Relaxed structures: F-43m ScPdSb(100) on Fm-3m MgO(100)

4 cells of ScPdSb(100) on 9 of MgO(100), with [01-1] along [011]; the film is strained by −0.8% and −0.8% in the plane and +1.1% along its normal. The learned potential PET-MAD placed the film on the substrate, for up to three pairs of terminations. DFT then relaxed up to 6 Å on each side of the interface, with the rest of the substrate held and the rest of the film rigid, and the same atoms of each slab alone.

The interface (81 Mg, 81 O, 28 Pd, 28 Sb and 28 Sc atoms), relaxed in r2SCAN+rVV10:
246
Lattice="8.8772 0 0 0 8.8772 0 0 0 53.76" pbc="T T F"
Mg 2.956 0 6.569
Mg 5.915 0 6.569
Mg 8.875 0 6.569
O 1.477 1.479 6.553
O 4.436 1.479 6.553
O 7.396 1.479 6.553
Mg 2.956 2.959 6.569
Mg 5.915 2.959 6.569
Mg 8.875 2.959 6.569
O 1.477 4.438 6.553
O 4.436 4.438 6.553
O 7.396 4.438 6.553
Mg 2.956 5.918 6.569
Mg 5.915 5.918 6.569
Mg 8.875 5.918 6.569
O 1.477 7.397 6.553
O 4.436 7.397 6.553
O 7.396 7.397 6.553
O 2.956 -0.001 8.676
O 5.915 -0.001 8.676
O 8.874 -0.001 8.676
Mg 1.477 1.479 8.657
Mg 4.436 1.479 8.657
Mg 7.395 1.479 8.657
O 2.956 2.958 8.676
O 5.915 2.958 8.676
O 8.874 2.958 8.676
Mg 1.477 4.439 8.657
Mg 4.436 4.439 8.657
Mg 7.395 4.439 8.657
O 2.956 5.918 8.676
O 5.915 5.918 8.676
O 8.874 5.918 8.676
Mg 1.477 7.397 8.657
Mg 4.436 7.397 8.657
Mg 7.395 7.397 8.657
Mg 2.957 0 10.752
Mg 5.916 0 10.752
Mg 8.875 0 10.752
O 1.478 1.479 10.769
O 4.437 1.479 10.769
O 7.396 1.479 10.769
Mg 2.957 2.959 10.752
Mg 5.916 2.959 10.752
Mg 8.875 2.959 10.752
O 1.478 4.438 10.769
O 4.437 4.438 10.769
O 7.396 4.438 10.769
Mg 2.957 5.918 10.752
Mg 5.916 5.918 10.752
Mg 8.875 5.918 10.752
O 1.478 7.397 10.769
O 4.437 7.397 10.769
O 7.396 7.397 10.769
O 0 0 12.852
O 2.959 0 12.852
O 5.918 0 12.852
Mg 1.48 1.48 12.852
Mg 4.439 1.48 12.852
Mg 7.398 1.48 12.852
O 0 2.959 12.852
O 2.959 2.959 12.852
O 5.918 2.959 12.852
Mg 1.48 4.439 12.852
Mg 4.439 4.439 12.852
Mg 7.398 4.439 12.852
O 0 5.918 12.852
O 2.959 5.918 12.852
O 5.918 5.918 12.852
Mg 1.48 7.398 12.852
Mg 4.439 7.398 12.852
Mg 7.398 7.398 12.852
Mg 0 0 14.944
Mg 2.959 0 14.944
Mg 5.918 0 14.944
O 1.48 1.48 14.944
O 4.439 1.48 14.944
O 7.398 1.48 14.944
Mg 0 2.959 14.944
Mg 2.959 2.959 14.944
Mg 5.918 2.959 14.944
O 1.48 4.439 14.944
O 4.439 4.439 14.944
O 7.398 4.439 14.944
Mg 0 5.918 14.944
Mg 2.959 5.918 14.944
Mg 5.918 5.918 14.944
O 1.48 7.398 14.944
O 4.439 7.398 14.944
O 7.398 7.398 14.944
O 0 0 17.037
O 2.959 0 17.037
O 5.918 0 17.037
Mg 1.48 1.48 17.037
Mg 4.439 1.48 17.037
Mg 7.398 1.48 17.037
O 0 2.959 17.037
O 2.959 2.959 17.037
O 5.918 2.959 17.037
Mg 1.48 4.439 17.037
Mg 4.439 4.439 17.037
Mg 7.398 4.439 17.037
O 0 5.918 17.037
O 2.959 5.918 17.037
O 5.918 5.918 17.037
Mg 1.48 7.398 17.037
Mg 4.439 7.398 17.037
Mg 7.398 7.398 17.037
O 1.486 1.476 19.138
O 4.433 1.475 19.136
O 7.399 1.476 19.129
Mg 0.006 2.959 19.131
Mg 2.959 2.959 19.137
Mg 5.913 2.959 19.131
O 1.485 4.443 19.135
O 4.432 4.441 19.138
O 7.396 4.442 19.129
Mg 0.004 5.922 19.133
Mg 2.96 5.921 19.14
Mg 5.911 5.92 19.137
O 1.486 7.398 19.141
O 4.432 7.397 19.141
O 7.398 7.398 19.133
Mg 0.007 8.875 19.137
Mg 2.958 8.874 19.14
Mg 5.914 8.873 19.133
Mg 1.484 1.477 21.25
Mg 4.437 1.473 21.231
Mg 7.406 1.479 21.209
O 0.013 2.966 21.205
O 2.959 2.959 21.247
O 5.905 2.951 21.205
Mg 1.482 4.445 21.231
Mg 4.434 4.44 21.25
Mg 7.389 4.439 21.208
O 0.009 5.925 21.225
O 5.904 5.924 21.233
Mg 7.398 7.397 21.224
O 0.014 8.871 21.234
O 5.909 8.87 21.225
O 2.954 5.925 21.278
Mg 1.485 7.402 21.262
Mg 4.433 7.393 21.262
O 2.964 8.87 21.279
O 7.41 1.492 23.256
Mg 2.959 2.959 23.348
Mg 5.951 2.961 23.28
Mg 8.844 2.957 23.281
O 7.385 4.426 23.255
Mg 8.807 5.941 23.288
O 7.398 7.397 23.315
Mg 5.989 8.854 23.288
Mg 2.943 0.004 23.431
Mg 8.867 0.03 23.36
O 1.476 1.506 23.359
O 4.459 1.487 23.365
O 1.46 4.431 23.363
O 4.442 4.412 23.358
Mg 2.975 5.913 23.43
Mg 5.929 5.888 23.358
O 1.458 7.399 23.451
O 4.46 7.395 23.45
Pd 5.01 0.949 25.581
Pd 0.911 4.952 25.578
Sb 7.435 0.723 26.748
Sb 7.363 5.178 26.748
Sb 2.762 0.705 26.905
Sb 3.157 5.197 26.905
Sc 0.752 7.355 26.889
Sc 5.168 7.425 26.89
Sc 0.723 2.831 26.981
Sc 5.198 3.071 26.982
Pd 7.398 7.389 28.446
Pd 2.959 2.951 28.546
Pd 7.398 2.951 28.498
Pd 2.959 7.389 28.533
Sc 7.397 0.722 30.038
Sc 7.399 5.179 30.038
Sc 2.957 0.727 30.077
Sb 5.187 2.949 30.089
Sb 0.731 2.951 30.088
Sc 2.961 5.174 30.077
Sb 0.725 7.384 30.065
Sb 5.193 7.393 30.065
Pd 0.74 0.731 31.655
Pd 5.178 0.731 31.655
Pd 0.74 5.169 31.655
Pd 5.178 5.169 31.655
Sb 2.959 0.731 33.253
Sb 7.398 0.731 33.253
Sc 0.74 2.95 33.253
Sc 5.178 2.95 33.253
Sb 2.959 5.169 33.253
Sb 7.398 5.169 33.253
Sc 0.74 7.388 33.253
Sc 5.178 7.388 33.253
Pd 2.959 2.95 34.852
Pd 7.398 2.95 34.852
Pd 2.959 7.388 34.852
Pd 7.398 7.388 34.852
Sc 2.959 0.731 36.451
Sc 7.398 0.731 36.451
Sb 0.74 2.95 36.451
Sb 5.178 2.95 36.451
Sc 2.959 5.169 36.451
Sc 7.398 5.169 36.451
Sb 0.74 7.388 36.451
Sb 5.178 7.388 36.451
Pd 0.74 0.731 38.049
Pd 5.178 0.731 38.049
Pd 0.74 5.169 38.049
Pd 5.178 5.169 38.049
Sb 2.959 0.731 39.648
Sb 7.398 0.731 39.648
Sc 0.74 2.95 39.648
Sc 5.178 2.95 39.648
Sb 2.959 5.169 39.648
Sb 7.398 5.169 39.648
Sc 0.74 7.388 39.648
Sc 5.178 7.388 39.648
Pd 2.959 2.95 41.246
Pd 7.398 2.95 41.246
Pd 2.959 7.388 41.246
Pd 7.398 7.388 41.246
Sc 2.959 0.728 42.843
Sc 7.399 0.735 42.842
Sb 0.741 2.949 42.816
Sb 5.177 2.948 42.815
Sc 2.96 5.173 42.842
Sc 7.398 5.166 42.843
Sb 0.738 7.386 42.815
Sb 5.179 7.387 42.816
Pd 0.739 0.729 44.397
Pd 5.18 0.728 44.397
Pd 0.741 5.167 44.397
Pd 5.178 5.168 44.397
Sc 0.687 2.949 45.942
Sc 5.232 2.949 45.94
Sc 0.794 7.388 45.94
Sc 5.125 7.388 45.942
Sb 2.96 0.594 46.09
Sb 7.399 0.858 46.096
Sb 7.399 5.032 46.09
Sb 2.961 5.296 46.096
Pd 2.963 2.942 47.266
Pd 7.402 7.38 47.266

The strained slab of F-43m ScPdSb(100) alone (28 Pd, 28 Sb and 28 Sc atoms), relaxed in r2SCAN+rVV10:
84
Lattice="8.8772 0 0 0 8.8772 0 0 0 35.84" pbc="T T F"
Pd 5.178 0.728 7.108
Pd 0.739 5.167 7.109
Sb 2.824 0.728 8.266
Sb 7.532 0.728 8.266
Sb 3.093 5.166 8.266
Sb 7.262 5.166 8.266
Sc 0.74 2.9 8.429
Sc 5.178 2.995 8.428
Sc 5.178 7.339 8.429
Sc 0.74 7.434 8.428
Pd 2.958 2.946 9.978
Pd 7.396 2.947 9.978
Pd 2.958 7.386 9.978
Pd 7.397 7.385 9.978
Sc 2.96 0.727 11.519
Sc 7.393 0.727 11.518
Sb 0.738 2.946 11.549
Sb 5.177 2.944 11.55
Sc 2.954 5.165 11.518
Sc 7.399 5.165 11.518
Sb 0.738 7.383 11.549
Sb 5.177 7.385 11.549
Pd 0.737 0.725 13.124
Pd 5.175 0.725 13.124
Pd 0.737 5.164 13.124
Pd 5.175 5.164 13.124
Sb 2.956 0.725 14.723
Sb 7.395 0.725 14.723
Sc 0.737 2.945 14.723
Sc 5.175 2.945 14.723
Sb 2.956 5.164 14.723
Sb 7.395 5.164 14.723
Sc 0.737 7.383 14.723
Sc 5.175 7.383 14.723
Pd 2.956 2.945 16.321
Pd 7.395 2.945 16.321
Pd 2.956 7.383 16.321
Pd 7.395 7.383 16.321
Sc 2.956 0.725 17.92
Sc 7.395 0.725 17.92
Sb 0.737 2.945 17.92
Sb 5.175 2.945 17.92
Sc 2.956 5.164 17.92
Sc 7.395 5.164 17.92
Sb 0.737 7.383 17.92
Sb 5.175 7.383 17.92
Pd 0.737 0.725 19.519
Pd 5.175 0.725 19.519
Pd 0.737 5.164 19.519
Pd 5.175 5.164 19.519
Sb 2.956 0.725 21.117
Sb 7.395 0.725 21.117
Sc 0.737 2.945 21.117
Sc 5.175 2.945 21.117
Sb 2.956 5.164 21.117
Sb 7.395 5.164 21.117
Sc 0.737 7.383 21.117
Sc 5.175 7.383 21.117
Pd 2.956 2.945 22.716
Pd 7.395 2.945 22.716
Pd 2.956 7.383 22.716
Pd 7.395 7.383 22.716
Sc 2.957 0.722 24.313
Sc 7.396 0.73 24.312
Sb 0.738 2.943 24.285
Sb 5.174 2.943 24.285
Sc 2.957 5.168 24.312
Sc 7.395 5.161 24.313
Sb 0.735 7.381 24.285
Sb 5.176 7.382 24.285
Pd 0.736 0.724 25.866
Pd 5.177 0.723 25.867
Pd 0.738 5.162 25.867
Pd 5.175 5.162 25.866
Sc 0.684 2.944 27.412
Sc 5.23 2.944 27.409
Sc 0.791 7.383 27.409
Sc 5.123 7.382 27.412
Sb 2.957 0.589 27.56
Sb 7.396 0.852 27.565
Sb 7.396 5.027 27.56
Sb 2.958 5.291 27.565
Pd 2.96 2.936 28.736
Pd 7.399 7.375 28.736
